Relaxed structures from a DFT study of cyclo[CCCH2CH2CHCHCH2CH2] adsorbed on Ru(0001)

They can include metastable forms and reference structures, such as a clean host or a free molecule. Learned potentials proposed many of the starting structures, and made any amorphous part.

A slab (C8H10Ru64), relaxed in rev-vdW-DF2 with the first 32 atoms held:
82
Lattice="10.8425 0 0 -5.4212 9.3898 0 0 0 25" pbc="T T F"
Ru 0 1.565 6
Ru 2.711 1.565 6
Ru 5.421 1.565 6
Ru 8.132 1.565 6
Ru -1.355 3.912 6
Ru 1.355 3.912 6
Ru 4.066 3.912 6
Ru 6.777 3.912 6
Ru -2.711 6.26 6
Ru 0 6.26 6
Ru 2.711 6.26 6
Ru 5.421 6.26 6
Ru -4.066 8.607 6
Ru -1.355 8.607 6
Ru 1.355 8.607 6
Ru 4.066 8.607 6
Ru 1.355 0.783 8.138
Ru 4.066 0.783 8.138
Ru 6.777 0.783 8.138
Ru 9.487 0.783 8.138
Ru 0 3.13 8.138
Ru 2.711 3.13 8.138
Ru 5.421 3.13 8.138
Ru 8.132 3.13 8.138
Ru -1.355 5.477 8.138
Ru 1.355 5.477 8.138
Ru 4.066 5.477 8.138
Ru 6.777 5.477 8.138
Ru -2.711 7.825 8.138
Ru 0 7.825 8.138
Ru 2.711 7.825 8.138
Ru 5.421 7.825 8.138
Ru 6.787 3.914 10.241
Ru 2.731 1.546 10.275
Ru -0.001 1.561 10.28
Ru 5.423 1.559 10.263
Ru 8.139 1.561 10.255
Ru -1.338 3.912 10.274
Ru 1.353 3.908 10.267
Ru 4.078 3.901 10.265
Ru -2.713 6.246 10.267
Ru 0.005 6.246 10.263
Ru 2.715 6.255 10.262
Ru 5.429 6.257 10.261
Ru -4.061 8.606 10.272
Ru -1.355 8.619 10.26
Ru 1.35 8.612 10.277
Ru 4.073 8.605 10.265
Ru 9.456 0.77 12.327
Ru -0.013 3.132 12.33
Ru 8.149 3.138 12.321
Ru 2.675 3.173 12.315
Ru -1.358 5.449 12.319
Ru 1.355 5.469 12.319
Ru 4.065 5.5 12.319
Ru 6.757 5.454 12.321
Ru -2.716 7.785 12.347
Ru 0.017 7.766 12.314
Ru 2.72 7.819 12.324
Ru 5.395 7.808 12.325
Ru 6.798 0.748 12.404
Ru 1.329 0.806 12.364
Ru 5.407 3.168 12.365
Ru 4.016 0.758 12.685
C 5.699 0.985 14.118
C 4.987 2.194 14.082
H -2.733 7.929 14.238
H 1.574 0.533 14.328
C -1.997 8.83 14.314
C 2.7 0.694 14.434
H -0.372 7.498 14.715
H 3.693 3.683 14.929
C 4.122 2.708 15.214
C -0.82 8.402 15.186
C 5.691 0.087 15.341
C 2.977 1.718 15.536
H 1.248 8.99 15.471
H 2.051 2.285 15.719
H 4.752 2.896 16.104
H 5.513 0.699 16.243
H -1.184 8.057 16.174
H 3.194 1.162 16.465

A slab (C8H10Ru64), relaxed in rev-vdW-DF2 with the first 32 atoms held:
82
Lattice="10.8425 0 0 -5.4212 9.3898 0 0 0 25" pbc="T T F"
Ru 0 1.565 6
Ru 2.711 1.565 6
Ru 5.421 1.565 6
Ru 8.132 1.565 6
Ru -1.355 3.912 6
Ru 1.355 3.912 6
Ru 4.066 3.912 6
Ru 6.777 3.912 6
Ru -2.711 6.26 6
Ru 0 6.26 6
Ru 2.711 6.26 6
Ru 5.421 6.26 6
Ru -4.066 8.607 6
Ru -1.355 8.607 6
Ru 1.355 8.607 6
Ru 4.066 8.607 6
Ru 1.355 0.783 8.138
Ru 4.066 0.783 8.138
Ru 6.777 0.783 8.138
Ru 9.487 0.783 8.138
Ru 0 3.13 8.138
Ru 2.711 3.13 8.138
Ru 5.421 3.13 8.138
Ru 8.132 3.13 8.138
Ru -1.355 5.477 8.138
Ru 1.355 5.477 8.138
Ru 4.066 5.477 8.138
Ru 6.777 5.477 8.138
Ru -2.711 7.825 8.138
Ru 0 7.825 8.138
Ru 2.711 7.825 8.138
Ru 5.421 7.825 8.138
Ru 0.016 1.558 10.23
Ru 8.13 1.574 10.246
Ru 2.724 1.567 10.274
Ru 5.422 1.562 10.271
Ru -1.355 3.894 10.284
Ru 1.374 3.912 10.267
Ru 4.075 3.917 10.275
Ru 6.791 3.917 10.259
Ru -2.705 6.25 10.273
Ru 0.005 6.251 10.262
Ru 2.718 6.255 10.272
Ru 5.427 6.258 10.255
Ru -4.069 8.609 10.278
Ru -1.347 8.607 10.262
Ru 1.355 8.597 10.26
Ru 4.083 8.62 10.281
Ru 4.049 0.785 12.332
Ru 6.768 0.755 12.336
Ru 5.405 3.141 12.317
Ru 2.777 3.156 12.326
Ru -1.352 5.477 12.325
Ru 1.359 5.486 12.321
Ru 4.082 5.491 12.326
Ru 6.778 5.503 12.324
Ru -2.686 7.811 12.333
Ru -0.013 7.792 12.319
Ru 2.684 7.758 12.316
Ru 1.476 0.74 12.409
Ru 9.351 0.752 12.448
Ru 0.018 3.164 12.37
Ru 8.128 3.156 12.428
Ru 5.429 7.878 12.41
C 0.072 1.451 13.742
C 10.72 0.036 13.923
H 6.974 0.685 14.206
C 8.124 0.907 14.245
H 0.252 3.583 14.261
C 8.255 2.371 14.505
C -0.034 2.567 14.744
H 7.318 2.818 14.882
H 2.746 8.254 14.903
C 3.206 9.209 15.229
C 4.742 9.002 15.276
C -1.417 2.787 15.378
H 0.781 2.481 15.485
H 4.964 7.948 15.498
H -1.514 3.854 15.634
H 10.625 0.218 16.075
H 8.237 0.021 16.245
H 9.379 2.228 16.334

A slab (C8H10Ru64), relaxed in rev-vdW-DF2 with the first 32 atoms held:
82
Lattice="10.8425 0 0 -5.4212 9.3898 0 0 0 25" pbc="T T F"
Ru 0 1.565 6
Ru 2.711 1.565 6
Ru 5.421 1.565 6
Ru 8.132 1.565 6
Ru -1.355 3.912 6
Ru 1.355 3.912 6
Ru 4.066 3.912 6
Ru 6.777 3.912 6
Ru -2.711 6.26 6
Ru 0 6.26 6
Ru 2.711 6.26 6
Ru 5.421 6.26 6
Ru -4.066 8.607 6
Ru -1.355 8.607 6
Ru 1.355 8.607 6
Ru 4.066 8.607 6
Ru 1.355 0.783 8.138
Ru 4.066 0.783 8.138
Ru 6.777 0.783 8.138
Ru 9.487 0.783 8.138
Ru 0 3.13 8.138
Ru 2.711 3.13 8.138
Ru 5.421 3.13 8.138
Ru 8.132 3.13 8.138
Ru -1.355 5.477 8.138
Ru 1.355 5.477 8.138
Ru 4.066 5.477 8.138
Ru 6.777 5.477 8.138
Ru -2.711 7.825 8.138
Ru 0 7.825 8.138
Ru 2.711 7.825 8.138
Ru 5.421 7.825 8.138
Ru 8.14 1.547 10.242
Ru 0.025 6.267 10.239
Ru 0.001 1.56 10.265
Ru 2.714 1.563 10.263
Ru 5.433 1.56 10.274
Ru -1.357 3.903 10.259
Ru 1.361 3.912 10.262
Ru 4.075 3.907 10.268
Ru 6.796 3.919 10.273
Ru -2.707 6.245 10.259
Ru 2.714 6.254 10.266
Ru 5.437 6.254 10.262
Ru -4.056 8.593 10.28
Ru -1.345 8.603 10.271
Ru 1.369 8.604 10.27
Ru 4.079 8.606 10.277
Ru 1.362 0.796 12.324
Ru 4.059 0.783 12.321
Ru 6.783 0.768 12.325
Ru 9.483 0.805 12.326
Ru 0.014 3.123 12.328
Ru 2.687 3.109 12.318
Ru 5.381 3.071 12.324
Ru 4.042 5.441 12.345
Ru 1.336 5.477 12.32
Ru 0.031 7.843 12.319
Ru 2.686 7.838 12.324
Ru -2.689 7.886 12.323
Ru 8.127 3.143 12.408
Ru -1.339 5.465 12.354
Ru 5.437 7.859 12.369
Ru 6.741 5.504 12.67
C 7.779 4.204 14.138
C -2.385 5.434 14.084
H 4.128 5.554 14.226
C 5.284 5.386 14.299
H 5.271 7.541 14.305
C 5.992 6.651 14.404
H 4.952 3.327 14.755
H -1.817 7.363 14.832
C 5.513 4.177 15.203
C -2.395 6.485 15.172
C 6.991 3.773 15.36
H 7.057 2.683 15.499
C -3.836 6.93 15.515
H -3.84 8.009 15.729
H -1.871 6.103 16.068
H 5.04 4.346 16.19
H 7.433 4.239 16.258
H 6.652 6.425 16.431

A slab (C8H10Ru64), relaxed in rev-vdW-DF2 with the first 32 atoms held:
82
Lattice="10.8425 0 0 -5.4212 9.3898 0 0 0 25" pbc="T T F"
Ru 0 1.565 6
Ru 2.711 1.565 6
Ru 5.421 1.565 6
Ru 8.132 1.565 6
Ru -1.355 3.912 6
Ru 1.355 3.912 6
Ru 4.066 3.912 6
Ru 6.777 3.912 6
Ru -2.711 6.26 6
Ru 0 6.26 6
Ru 2.711 6.26 6
Ru 5.421 6.26 6
Ru -4.066 8.607 6
Ru -1.355 8.607 6
Ru 1.355 8.607 6
Ru 4.066 8.607 6
Ru 1.355 0.783 8.138
Ru 4.066 0.783 8.138
Ru 6.777 0.783 8.138
Ru 9.487 0.783 8.138
Ru 0 3.13 8.138
Ru 2.711 3.13 8.138
Ru 5.421 3.13 8.138
Ru 8.132 3.13 8.138
Ru -1.355 5.477 8.138
Ru 1.355 5.477 8.138
Ru 4.066 5.477 8.138
Ru 6.777 5.477 8.138
Ru -2.711 7.825 8.138
Ru 0 7.825 8.138
Ru 2.711 7.825 8.138
Ru 5.421 7.825 8.138
Ru 1.366 3.897 10.248
Ru 0.002 6.249 10.241
Ru 0.005 1.551 10.277
Ru 2.7 1.57 10.269
Ru 5.436 1.559 10.264
Ru 8.136 1.565 10.254
Ru -1.35 3.925 10.279
Ru 4.071 3.909 10.274
Ru 6.787 3.905 10.265
Ru -2.687 6.249 10.285
Ru 2.712 6.234 10.27
Ru 5.42 6.257 10.265
Ru -4.07 8.604 10.268
Ru -1.345 8.606 10.251
Ru 1.355 8.618 10.275
Ru 4.075 8.612 10.26
Ru 1.33 0.782 12.329
Ru 4.04 0.773 12.329
Ru 9.49 0.788 12.322
Ru 0.006 3.103 12.321
Ru 2.697 3.163 12.326
Ru 5.434 3.157 12.319
Ru 8.143 3.157 12.33
Ru 4.106 5.435 12.331
Ru 6.78 5.473 12.328
Ru -2.765 7.812 12.312
Ru 5.433 7.824 12.319
Ru 6.779 0.811 12.429
Ru 1.357 5.392 12.423
Ru -1.359 5.477 12.41
Ru 2.743 7.814 12.381
Ru -0.068 7.95 12.454
C 1.34 6.957 13.778
C 0.018 6.42 13.902
H 4.128 0.579 14.21
H 3.268 7.903 14.235
C -0.519 9.092 14.255
C 6.225 0.347 14.528
C 2.256 7.623 14.753
H 6.122 1.367 14.937
H -2.276 8.068 14.943
C -0.662 6.656 15.248
C -1.21 8.109 15.241
H -1.488 5.952 15.424
C 1.754 8.927 15.391
H 2.634 6.888 15.487
H 8.051 0.154 15.652
H 0.073 6.504 16.059
H -1.187 8.526 16.266
H 1.25 8.678 16.347
